Relaxed point defects in MgRu2O6 (P42/mnm)

Each is one defect in a periodic cell, named by the atoms that it adds and removes. Nearby atoms may have rearranged, and its site needn't be the most stable one. Unless it was free, the lattice is the bulk crystal's, which may come from another functional.

One interstitial B atom (BMg8O48Ru16, net moment 1 μB), relaxed in r2SCAN+U with the lattice free:
73
Lattice="9.2249 -0.0041 -0.001 -4.6114 -4.6087 9.1081 0.0061 -18.4522 18.2105" pbc="T T T"
O 0.944 -0.881 1.615
O 5.565 -0.921 1.59
Mg 2.361 -2.317 4.541
Mg 6.89 -2.315 4.547
O 3.772 -3.776 4.559
O -0.88 -3.733 4.611
O 3.249 -6.002 6.136
O 7.846 -6.014 6.142
Ru 0.015 -4.601 6.119
Ru 4.635 -4.617 6.104
O 1.385 -3.216 6.107
O 6.001 -3.24 6.119
Ru 2.325 -6.904 7.547
Ru 6.906 -6.924 7.544
O 0.943 -5.535 7.535
O 5.541 -5.542 7.529
Mg 0.004 -9.201 9.106
O 1.467 -7.774 9.094
O 6.077 -7.781 9.112
O -1.453 -6.064 9.099
O 3.173 -6.057 9.105
Mg 0.018 -4.64 9.109
Ru 2.313 -6.974 10.626
Ru -2.262 -6.898 10.637
O 5.329 -10.453 10.654
O 0.901 -10.145 10.699
O -0.927 -8.3 10.679
O 3.674 -8.328 10.658
B 4.627 -11.519 11.394
O 5.715 -12.238 12.113
O 3.537 -10.817 12.112
O -1.398 -10.579 12.098
Ru -0.032 -9.233 12.133
O -3.208 -7.811 12.057
O 1.39 -7.849 12.058
Ru 4.649 -9.094 12.199
O 8.368 -12.995 13.643
O 0.876 -10.073 13.648
O 3.741 -13.075 13.682
Mg 2.332 -11.556 13.652
Mg -2.308 -11.495 13.658
O -3.72 -10.013 13.738
O 3.25 -15.219 15.218
O 7.846 -15.217 15.21
Ru -0.006 -13.831 15.206
Ru 4.61 -13.838 15.246
O 1.387 -12.445 15.238
O 5.999 -12.449 15.244
Ru 2.325 -16.155 16.642
Ru 6.928 -16.146 16.633
O 0.924 -14.758 16.608
O 5.542 -14.755 16.632
O -0.914 -12.909 16.621
O 3.695 -12.921 16.632
O 1.518 -17.03 18.134
O 6.056 -17.03 18.146
O -1.497 -15.271 18.13
O 3.191 -15.257 18.145
Mg 0.036 -18.431 18.208
Mg -0.018 -13.857 18.209
Ru 2.449 -16.174 19.669
Ru -2.43 -16.111 19.67
O 3.737 -17.529 19.806
O -0.703 -17.248 19.808
O -1.37 -19.864 21.173
O 3.258 -19.842 21.163
Ru 4.682 -18.45 21.229
O -3.19 -17.083 21.209
Ru 0.002 -18.583 21.299
O -3.741 -19.289 22.773
O 0.893 -19.327 22.765
O 3.711 -22.146 25.719
O -0.91 -22.137 25.751
